Relaxed surfaces of Sc4Ti8Sb4TaNb3Ga4O48 (Cm)

Miller indices refer to the conventional cell with roughly a = 13.2 Å, b = 13.1 Å, c = 9.2 Å, beta = 90.0°. A slab's termination, or an adsorbate's site, needn't be the most stable one. Unless it was free, the lattice is the bulk crystal's, which may come from another functional.

A (110) slab (8 Ga, 6 Nb, 96 O, 8 Sb, 8 Sc, 2 Ta and 16 Ti atoms), relaxed in r2SCAN with the first 72 atoms held:
144
Lattice="9.1611 0 0 0.0048 9.3122 0 0 0 33.0627" pbc="T T F"
O 3.071 1.369 12.109
O 6.104 1.395 12.135
O 9.149 1.402 12.142
O 3.058 6.021 12.102
O 6.112 6.049 12.13
O 9.157 6.066 12.147
Nb 1.562 2.164 12.889
Ta 1.562 6.865 12.936
Ga 4.603 2.294 13.021
Ga 4.597 6.939 13.01
Ti 7.596 2.381 13.107
Ti 7.595 7.023 13.093
O 3.056 3.22 13.938
O 9.133 3.16 13.879
O 9.15 7.824 13.886
O 3.045 7.881 13.942
O 6.108 3.242 13.96
O 6.11 7.894 13.954
O 1.637 0.913 14.433
O 4.555 0.901 14.447
O 7.543 0.933 14.429
O 1.636 5.567 14.433
O 4.559 5.557 14.443
O 7.544 5.589 14.427
Ti 3.058 4.53 15.233
Sc 0.005 4.617 15.32
Ti 3.059 9.21 15.256
Sc 0.007 9.288 15.334
Sb 6.067 0.034 15.391
Sb 6.068 4.695 15.395
O 1.639 3.743 16.276
O 7.544 3.738 16.301
O 4.558 3.755 16.268
O 1.642 8.398 16.28
O 4.56 8.411 16.268
O 7.547 8.394 16.3
O 3.067 1.422 16.764
O 6.106 1.446 16.788
O 9.158 1.465 16.807
O 3.076 6.079 16.762
O 6.109 6.105 16.788
O 9.154 6.113 16.795
Nb 1.567 6.868 17.548
Nb 1.573 2.241 17.574
Ga 4.605 2.349 17.681
Ga 4.607 7.001 17.677
Ti 7.607 2.427 17.758
Ti 7.601 7.088 17.763
O 9.136 3.22 18.543
O 9.138 7.869 18.533
O 3.054 3.28 18.602
O 6.11 3.29 18.612
O 3.061 7.928 18.593
O 6.113 7.95 18.614
O 1.639 0.96 19.09
O 4.558 0.951 19.103
O 7.544 0.985 19.085
O 1.64 5.618 19.083
O 4.565 5.61 19.103
O 7.547 5.641 19.082
Ti 3.061 4.612 19.919
Ti 3.063 9.238 19.888
Sc 0.005 0.013 19.974
Sc 0.008 4.686 19.993
Sb 6.073 4.737 20.042
Sb 6.068 0.089 20.051
O 1.64 3.787 20.934
O 4.565 3.807 20.926
O 1.641 8.448 20.934
O 4.564 8.458 20.924
O 7.547 3.787 20.957
O 7.549 8.443 20.957
O 9.136 1.475 7.42
O 3.065 1.809 7.396
O 9.135 6.121 7.412
O 3.073 6.451 7.392
O 6.133 1.763 7.46
O 6.138 6.423 7.45
Nb 1.496 2.106 8.331
Nb 1.499 6.748 8.317
Ti 7.585 2.15 8.356
Ti 7.588 6.805 8.353
Ga 4.599 2.289 8.486
Ga 4.609 6.937 8.48
O 0.062 3.338 9.04
O 0.067 7.99 9.024
O 6.089 3.373 9.236
O 3.059 8.013 9.235
O 6.093 8.03 9.239
O 3.055 3.363 9.25
O 1.624 0.938 9.773
O 4.553 0.94 9.838
O 7.558 0.966 9.775
O 1.625 5.596 9.765
O 4.562 5.598 9.837
O 7.561 5.623 9.771
Ti 3.093 9.153 10.643
Sc 9.165 9.185 10.648
Sb 6.072 0.006 10.727
Sc 0.004 4.545 10.668
Ti 3.092 4.515 10.668
Sb 6.077 4.658 10.72
O 1.635 3.69 11.591
O 4.561 3.709 11.602
O 7.552 3.689 11.603
O 7.555 8.345 11.604
O 1.637 8.352 11.592
O 4.558 8.36 11.599
O 3.064 1.453 21.427
O 6.116 1.488 21.43
O 3.048 6.112 21.423
O 6.126 6.143 21.423
O 9.16 1.525 21.459
O 0.005 6.187 21.459
Nb 1.603 2.251 22.297
Ga 4.622 2.383 22.325
Ta 1.591 6.953 22.333
Ga 4.614 7.025 22.308
Ti 7.678 2.443 22.394
Ti 7.667 7.081 22.377
O 3.057 3.337 23.229
O 9.124 3.321 23.22
O 6.114 3.372 23.183
O 3.05 8.004 23.236
O 6.111 8.023 23.172
O 9.149 7.978 23.216
O 1.59 1.113 23.838
O 4.587 1.161 23.82
O 7.546 1.151 23.774
O 1.59 5.763 23.84
O 4.587 5.816 23.807
O 7.547 5.814 23.77
Sb 6.043 0.064 24.553
Ti 3.001 4.519 24.643
Sb 6.041 4.73 24.561
Ti 3.011 9.189 24.658
Sc 0.004 4.631 24.762
Sc 9.165 9.293 24.764
O 1.661 3.979 25.643
O 4.537 4.099 25.605
O 4.545 8.745 25.605
O 7.45 4.188 25.71
O 1.666 8.661 25.655
O 7.455 8.823 25.701

A (110) slab (8 Ga, 6 Nb, 96 O, 8 Sb, 8 Sc, 2 Ta and 16 Ti atoms), relaxed in r2SCAN with the first 72 atoms held:
144
Lattice="9.1611 0 0 0.0048 9.3122 0 0 0 33.0665" pbc="T T F"
O 3.067 1.422 12.112
O 6.106 1.446 12.136
O 3.076 6.079 12.11
O 6.109 6.105 12.136
O 9.154 6.113 12.143
O 9.158 1.465 12.155
Nb 1.573 2.241 12.922
Nb 1.567 6.868 12.896
Ga 4.605 2.349 13.029
Ga 4.607 7.001 13.025
Ti 7.607 2.427 13.106
Ti 7.601 7.088 13.111
O 9.136 3.22 13.891
O 3.054 3.28 13.95
O 3.061 7.928 13.941
O 9.138 7.869 13.881
O 6.11 3.29 13.96
O 6.113 7.95 13.962
O 1.639 0.96 14.438
O 7.544 0.985 14.433
O 1.64 5.618 14.432
O 7.547 5.641 14.43
O 4.558 0.951 14.451
O 4.565 5.61 14.451
Ti 3.063 9.238 15.237
Sc 0.005 0.013 15.322
Ti 3.061 4.612 15.267
Sc 0.008 4.686 15.341
Sb 6.068 0.089 15.399
Sb 6.073 4.737 15.391
O 1.64 3.787 16.282
O 4.565 3.807 16.274
O 7.547 3.787 16.305
O 1.641 8.448 16.282
O 7.549 8.443 16.305
O 4.564 8.458 16.272
O 3.076 1.471 16.768
O 6.109 1.497 16.794
O 9.154 1.504 16.802
O 3.063 6.123 16.762
O 6.117 6.151 16.79
O 9.162 6.168 16.807
Nb 1.567 2.266 17.549
Ta 1.567 6.966 17.596
Ga 4.607 2.396 17.681
Ga 4.602 7.041 17.67
Ti 7.601 2.483 17.767
Ti 7.599 7.125 17.753
O 9.138 3.262 18.539
O 9.155 7.926 18.545
O 3.061 3.322 18.597
O 6.113 3.344 18.62
O 3.05 7.983 18.602
O 6.115 7.996 18.614
O 1.642 1.015 19.093
O 4.56 1.003 19.106
O 7.547 1.035 19.088
O 1.641 5.669 19.092
O 4.564 5.659 19.102
O 7.549 5.691 19.087
Ti 3.059 0 19.916
Ti 3.063 4.632 19.893
Sc 0.007 0.078 19.993
Sc 0.009 4.719 19.98
Sb 6.072 0.136 20.051
Sb 6.073 4.797 20.054
O 1.644 3.845 20.936
O 4.563 3.857 20.928
O 1.646 8.5 20.94
O 4.565 8.513 20.928
O 7.548 3.84 20.961
O 7.552 8.496 20.96
O 9.134 1.509 7.423
O 3.066 1.841 7.399
O 0.007 6.196 7.426
O 3.108 6.52 7.398
O 6.175 6.455 7.446
O 6.134 1.817 7.456
Nb 1.495 2.144 8.324
Ti 7.618 6.85 8.347
Ti 7.585 2.2 8.357
Ta 1.533 6.835 8.358
Ga 4.605 2.333 8.483
Ga 4.633 6.971 8.459
O 0.062 3.387 9.026
O 0.1 8.055 9.049
O 3.065 3.41 9.236
O 6.095 3.425 9.242
O 6.087 8.079 9.227
O 3.014 8.077 9.254
O 1.622 1.009 9.786
O 4.552 0.99 9.838
O 7.558 1.015 9.775
O 1.633 5.644 9.775
O 4.565 5.651 9.838
O 7.573 5.677 9.777
Ti 3.1 4.545 10.65
Sb 6.07 0.054 10.723
Sc 0.007 4.579 10.652
Sb 6.083 4.717 10.727
Ti 3.09 9.219 10.669
Sc 0.006 9.252 10.673
O 1.642 3.749 11.59
O 7.557 3.742 11.607
O 4.562 3.759 11.602
O 1.638 8.409 11.606
O 4.558 8.413 11.601
O 7.552 8.396 11.603
O 3.061 1.508 21.429
O 6.12 1.54 21.43
O 3.069 6.164 21.431
O 6.122 6.197 21.432
O 0.002 1.585 21.465
O 0.004 6.235 21.463
Nb 1.602 2.315 22.316
Ga 4.625 2.433 22.324
Nb 1.608 6.956 22.305
Ga 4.626 7.09 22.327
Ti 7.676 2.495 22.397
Ti 7.683 7.151 22.398
O 3.058 3.394 23.236
O 6.114 3.425 23.184
O 9.131 3.377 23.225
O 3.06 8.048 23.236
O 9.132 8.031 23.223
O 6.117 8.08 23.183
O 1.592 1.165 23.841
O 4.587 1.213 23.818
O 7.547 1.209 23.779
O 1.595 5.82 23.842
O 4.59 5.87 23.823
O 7.55 5.863 23.78
Sb 6.043 0.124 24.563
Sb 6.047 4.781 24.565
Ti 3.011 4.575 24.654
Ti 3.012 9.228 24.651
Sc 0 0.028 24.767
Sc 0.003 4.687 24.77
O 4.544 4.143 25.61
O 1.666 8.699 25.648
O 4.545 8.801 25.609
O 1.665 4.045 25.651
O 7.454 4.231 25.713
O 7.455 8.887 25.712

A (100) slab (8 Ga, 6 Nb, 96 O, 8 Sb, 8 Sc, 2 Ta and 16 Ti atoms), relaxed in r2SCAN with the first 60 atoms held:
144
Lattice="9.1611 0 0 0 13.0972 0 0 0 27.4602" pbc="T T F"
Ta 1.557 0 11.939
Ti 3.053 3.275 11.895
Nb 1.568 6.549 11.913
Ti 3.053 9.822 11.895
Ga 4.592 0 12.045
Sc 0 3.275 12.018
Sc 0 9.822 12.018
O 1.632 1.976 12.069
O 4.554 1.99 12.069
O 7.54 1.957 12.081
Sb 6.063 3.274 12.125
O 1.634 4.57 12.069
O 4.553 4.555 12.072
O 7.539 4.591 12.083
Ga 4.6 6.549 12.066
O 1.634 8.527 12.069
O 4.553 8.542 12.072
O 7.539 8.506 12.083
Sb 6.063 9.823 12.125
O 1.632 11.121 12.069
O 4.554 11.107 12.069
O 7.54 11.141 12.081
Ti 7.59 0 12.162
Ti 7.602 6.549 12.175
O 9.145 0 13.289
O 9.131 6.549 13.291
O 3.04 0 13.369
O 6.105 0 13.387
O 3.049 6.549 13.375
O 6.105 6.549 13.39
O 3.071 3.272 14.071
O 6.104 3.273 14.108
O 9.149 3.272 14.118
O 3.071 9.825 14.071
O 6.104 9.825 14.108
O 9.149 9.825 14.118
Ti 3.054 0 15.238
Nb 1.562 3.277 15.185
Ti 3.056 6.549 15.248
Nb 1.562 9.821 15.185
Sc 0.002 0 15.349
Sb 6.067 0 15.43
O 1.637 1.299 15.381
O 4.555 1.281 15.382
O 7.543 1.316 15.392
Ga 4.603 3.274 15.37
O 1.635 5.247 15.376
O 7.542 5.23 15.391
O 4.56 5.267 15.384
Sc 0.003 6.549 15.353
Sb 6.069 6.549 15.424
O 4.56 7.831 15.384
O 1.635 7.85 15.376
O 7.542 7.867 15.391
Ga 4.603 9.823 15.37
O 1.637 11.798 15.381
O 4.555 11.816 15.382
O 7.543 11.781 15.392
Ti 7.596 3.274 15.492
Ti 7.596 9.823 15.492
O 9.067 3.276 7.403
O 9.067 9.821 7.403
O 3.033 3.276 7.536
O 6.061 3.275 7.541
O 3.033 9.821 7.536
O 6.061 9.822 7.541
O 1.632 1.234 8.55
Nb 1.435 3.274 8.461
Ti 7.454 3.275 8.545
Nb 1.435 9.823 8.461
Ti 7.454 9.822 8.545
O 1.632 11.864 8.55
O 4.544 1.226 8.576
O 7.503 1.247 8.555
O 1.633 5.316 8.554
O 4.545 5.323 8.575
O 7.503 5.302 8.561
O 1.633 7.781 8.554
O 4.545 7.774 8.575
O 7.503 7.795 8.561
O 4.544 11.871 8.576
O 7.503 11.85 8.555
Ga 4.542 3.275 8.715
Ga 4.542 9.822 8.715
Sc 9.151 0 8.779
Sc 9.151 6.549 8.778
Ti 3.005 0 8.854
Sb 6.043 0 8.891
Ti 3.008 6.549 8.851
Sb 6.044 6.549 8.902
O 0.093 3.276 9.954
O 0.093 9.821 9.954
O 3.057 3.275 10.071
O 6.08 3.274 10.081
O 3.057 9.822 10.071
O 6.08 9.823 10.081
O 3.078 0 10.682
O 3.095 6.549 10.681
O 0.01 0 10.751
O 6.083 0 10.793
O 0.007 6.549 10.757
O 6.081 6.549 10.801
O 3.07 3.272 16.644
O 9.111 3.273 16.607
O 3.07 9.825 16.644
O 9.111 9.824 16.607
O 6.084 3.272 16.664
O 6.084 9.826 16.664
O 3.04 0 17.279
O 3.019 6.549 17.268
O 0.027 0 17.39
O 6.079 0 17.37
O 0.035 6.549 17.38
O 6.075 6.549 17.372
Ti 3.006 3.269 18.436
Ti 3.006 9.828 18.436
Sc 0.018 3.279 18.598
Sb 6.046 3.276 18.604
Sc 0.018 9.818 18.598
Sb 6.046 9.822 18.604
Ga 4.539 0 18.655
Ga 4.564 6.549 18.701
Nb 1.528 0 18.813
O 4.546 2.047 18.807
O 1.638 2.051 18.797
O 1.641 4.516 18.769
O 4.548 4.502 18.813
O 7.521 4.516 18.849
Ta 1.557 6.549 18.774
O 1.641 8.581 18.769
O 4.548 8.595 18.813
O 7.521 8.581 18.849
O 1.638 11.046 18.797
O 4.546 11.051 18.807
Ti 7.534 0 18.909
O 7.519 2.033 18.857
Ti 7.556 6.549 18.914
O 7.519 11.065 18.857
O 3.044 0 19.845
O 6.081 0 19.844
O 9.142 0 19.926
O 3.063 6.549 19.853
O 6.108 6.549 19.865
O 9.157 6.549 19.909

A (010) slab (8 Ga, 6 Nb, 96 O, 8 Sb, 8 Sc, 2 Ta and 16 Ti atoms), relaxed in r2SCAN with the first 60 atoms held:
144
Lattice="9.1611 0 0 0.0097 13.2413 0 0 0 27.3588" pbc="T T F"
Sb 6.069 0.042 12.042
O 3.058 1.991 12.042
O 6.112 2.031 12.042
O 9.157 2.055 12.042
Ta 1.562 3.178 12.042
Ga 4.597 3.283 12.042
Ti 7.595 3.401 12.042
O 9.15 4.528 12.042
O 3.045 4.608 12.042
O 6.11 4.626 12.042
Ti 3.059 6.477 12.042
Sc 0.007 6.587 12.042
Sb 6.072 6.668 12.042
O 3.072 8.621 12.042
O 6.111 8.655 12.042
O 9.163 8.682 12.042
Nb 1.578 9.772 12.042
Ga 4.61 9.925 12.042
Ti 7.612 10.034 12.042
O 3.058 11.234 12.042
O 6.115 11.249 12.042
O 9.141 11.15 12.042
Ti 3.065 13.108 12.042
Sc 0.013 13.212 12.042
O 4.56 0.002 13.324
O 1.642 6.62 13.341
O 4.56 6.621 13.323
O 1.645 13.235 13.344
O 7.542 0.009 13.36
O 7.547 6.631 13.358
O 1.636 3.308 14.018
O 4.559 3.308 14.032
O 7.544 3.32 13.999
O 1.644 9.928 14.021
O 4.563 9.931 14.036
O 7.548 9.942 14
Ti 7.596 0.11 15.316
O 9.133 1.207 15.318
O 3.056 1.291 15.317
O 6.108 1.322 15.317
Ti 3.058 3.133 15.317
Sc 0.005 3.256 15.317
Sb 6.068 3.364 15.316
O 3.076 5.309 15.314
O 6.109 5.346 15.315
O 9.154 5.357 15.314
Nb 1.567 6.423 15.319
Ga 4.607 6.608 15.316
Ti 7.601 6.731 15.316
O 9.138 7.828 15.315
O 3.061 7.912 15.316
O 6.113 7.943 15.315
Ti 3.063 9.754 15.316
Sc 0.009 9.877 15.315
Sb 6.073 9.985 15.317
O 3.081 11.93 15.318
O 6.113 11.967 15.318
O 9.159 11.977 15.319
Nb 1.571 13.044 15.314
Ga 4.612 13.229 15.316
O 1.641 3.345 7.45
O 4.529 3.298 7.526
O 7.483 3.293 7.499
O 4.536 9.917 7.522
O 7.489 9.912 7.496
O 1.646 9.967 7.455
Ti 2.999 3.214 8.528
Ti 3.009 9.837 8.526
O 2.998 1.192 8.56
O 9.151 1.175 8.607
Sc 9.137 3.281 8.555
O 3.079 5.379 8.585
O 6.095 5.439 8.621
O 9.114 5.415 8.59
O 3.002 7.815 8.563
O 9.157 7.797 8.61
Sc 9.139 9.902 8.556
O 3.084 11.998 8.587
O 9.12 12.034 8.591
O 6.101 12.059 8.618
O 6.082 1.245 8.661
Sb 6.046 3.376 8.73
O 6.086 7.866 8.662
Sb 6.052 9.997 8.729
Ga 4.574 0.024 8.876
Ti 7.578 0.108 8.869
Nb 1.547 6.456 8.855
Ga 4.577 6.645 8.876
Ti 7.582 6.728 8.869
Nb 1.553 13.077 8.856
O 1.604 3.322 10.093
O 4.593 3.326 10.083
O 7.54 3.33 10.13
O 1.611 9.94 10.102
O 4.598 9.949 10.079
O 7.544 9.95 10.127
O 7.549 0.021 10.694
O 1.61 6.574 10.705
O 7.555 6.642 10.695
O 1.614 13.193 10.703
O 4.557 0.004 10.77
O 4.557 6.621 10.77
O 1.609 3.275 16.649
O 4.555 3.31 16.588
O 4.561 9.928 16.592
O 7.551 3.329 16.663
O 1.61 9.906 16.652
O 7.556 9.947 16.668
O 7.538 0.021 17.233
O 7.541 6.641 17.231
O 1.604 -0.001 17.254
O 4.594 0.023 17.28
O 1.608 6.618 17.251
O 4.599 6.643 17.279
Nb 1.548 3.202 18.501
Ga 4.575 3.333 18.481
Ti 7.583 3.4 18.489
Ta 1.542 9.857 18.498
Ga 4.571 9.939 18.485
Ti 7.576 10.004 18.492
Sb 6.047 0.055 18.631
Sb 6.05 6.667 18.63
O 6.093 2.126 18.737
O 9.148 4.501 18.743
O 6.087 4.552 18.701
O 6.098 8.742 18.738
O 6.091 11.166 18.704
O 3.061 2.078 18.774
O 9.124 2.117 18.77
O 3.011 4.519 18.789
Ti 3.007 6.571 18.836
Sc 9.138 6.613 18.803
O 3.049 8.695 18.781
O 9.137 8.732 18.766
O 3.017 11.144 18.796
O 9.161 11.123 18.759
Ti 3.014 13.184 18.832
Sc 9.141 13.234 18.803
O 4.536 6.613 19.839
O 4.54 13.238 19.839
O 1.64 0.033 19.904
O 1.643 6.636 19.908
O 7.486 6.61 19.863
O 7.492 13.231 19.864

A (111) slab (8 Ga, 6 Nb, 96 O, 8 Sb, 8 Sc, 2 Ta and 16 Ti atoms), relaxed in r2SCAN with the first 62 atoms held:
144
Lattice="9.3122 0 0 -0.1067 13.066 0 0 0 28.8289" pbc="T T F"
Ti 4.43 4.584 11.783
Ti 9.11 4.569 11.765
O 1.3 8.939 11.764
O 5.965 8.932 11.765
O 3.656 2.795 12.126
O 8.312 2.794 12.126
Ta 6.763 7.272 12.327
O 0.78 11.758 12.279
O 5.436 11.759 12.281
Nb 2.063 7.304 12.362
O 3.12 5.508 12.691
O 7.781 5.515 12.678
Sc 4.482 9.971 12.799
Sc 9.122 9.985 12.811
O 1.347 1.337 12.866
O 6.006 1.337 12.866
Ti 6.883 12.662 13.245
O 3.584 8.155 13.302
O 8.245 8.156 13.301
Ti 2.222 12.659 13.254
O 0.801 4.093 13.403
O 5.458 4.095 13.407
Sb 4.596 2.358 13.815
Sb 9.247 2.36 13.818
O 3.016 11.028 13.793
O 7.665 11.035 13.799
O 1.268 6.801 13.985
O 5.921 6.816 13.979
O 3.64 0.676 14.231
O 8.296 0.676 14.232
Ga 2.194 5.077 14.436
Ga 6.84 5.09 14.438
O 0.757 9.469 14.596
O 5.415 9.475 14.599
O 3.143 3.352 14.85
O 7.795 3.356 14.854
Ti 4.41 7.882 15.026
Ti 9.035 7.905 15.047
O 1.262 12.248 15.028
O 5.909 12.262 15.031
O 3.605 6.11 15.392
O 8.257 6.113 15.391
O 0.835 2.01 15.544
O 5.491 2.012 15.545
Nb 2.038 10.597 15.612
Nb 6.665 10.621 15.624
O 3.078 8.826 15.946
O 7.726 8.828 15.956
Sc 4.52 0.238 16.074
Sc 9.191 0.228 16.065
O 1.297 4.655 16.128
O 5.951 4.654 16.136
Ti 2.283 2.916 16.509
Ti 6.925 2.928 16.516
O 3.54 11.476 16.568
O 8.195 11.472 16.566
O 0.75 7.413 16.667
O 5.408 7.409 16.67
O 3.063 1.287 17.062
O 7.727 1.272 17.069
Sb 4.536 5.681 17.087
Sb 9.2 5.677 17.078
O 5.916 13.051 7.404
O 0.854 2.634 7.94
O 6.141 2.693 8.009
O 7.495 9.979 8.235
Ga 6.854 11.709 8.195
Ti 4.958 1.138 8.346
O 3.527 2.545 8.342
O 1.515 5.394 8.403
O 5.944 5.5 8.561
Ti 9.29 1.413 8.85
O 8.422 12.633 8.788
Nb 2.229 3.787 8.934
O 3.653 12.861 8.946
O 1.166 8.265 9.009
O 5.424 8.358 9.099
Nb 6.716 3.99 9.183
Sc 0.135 6.649 9.494
Sc 4.574 6.694 9.584
O 7.978 2.204 9.67
O 1.256 10.931 9.677
O 5.889 11.146 9.684
Ti 6.824 9.243 9.754
O 8.422 4.787 9.98
O 3.641 4.744 10.081
Ti 2.067 9.358 10.068
O 1.023 0.655 10.198
O 5.609 0.821 10.161
O 7.789 7.605 10.486
Sb 9.2 11.997 10.527
Sb 4.482 12.145 10.537
O 1.427 3.246 10.578
O 3.096 7.594 10.694
O 5.951 3.477 10.796
O 3.59 10.428 10.93
O 8.223 10.395 10.997
Ga 6.909 1.746 11.211
Ga 2.249 1.732 11.303
O 0.836 6.101 11.333
O 5.473 6.138 11.352
O 7.894 0.01 11.621
O 3.226 0.089 11.659
O 1.164 10.141 17.273
O 5.84 10.134 17.261
O 3.572 4.002 17.516
O 8.241 4.001 17.551
Ga 2.134 8.386 17.579
Ga 6.682 8.414 17.671
O 0.682 12.806 17.898
O 5.302 12.879 18.018
O 3.113 6.656 18.071
O 5.947 2.557 18.209
O 7.783 6.747 18.154
Ti 4.475 11.204 18.33
Ti 8.997 11.331 18.257
O 3.447 9.374 18.52
O 1.256 2.456 18.59
O 8.045 9.458 18.555
Ta 6.947 0.881 18.74
O 5.439 5.337 18.834
O 0.753 5.334 18.856
Nb 2.223 0.886 19.103
O 2.989 12.017 19.092
O 7.686 12.286 19.123
Sc 4.408 3.479 19.277
Sc 8.954 3.565 19.409
O 1.299 7.927 19.353
O 5.799 7.975 19.503
Ti 2.397 6.123 19.7
Ti 6.89 6.261 19.703
O 3.724 1.695 19.808
O 7.902 1.911 19.944
O 5.197 10.581 19.929
Sb 9.06 8.754 19.976
O 0.4 10.569 20.145
Sb 4.192 8.933 20.225
O 3.024 4.612 20.268
O 7.64 4.842 20.367
Ga 2.09 11.356 20.587
O 1.572 0.059 20.667
O 3.476 7.257 20.814
O 8.106 7.52 20.972
O 2.949 9.963 21.367
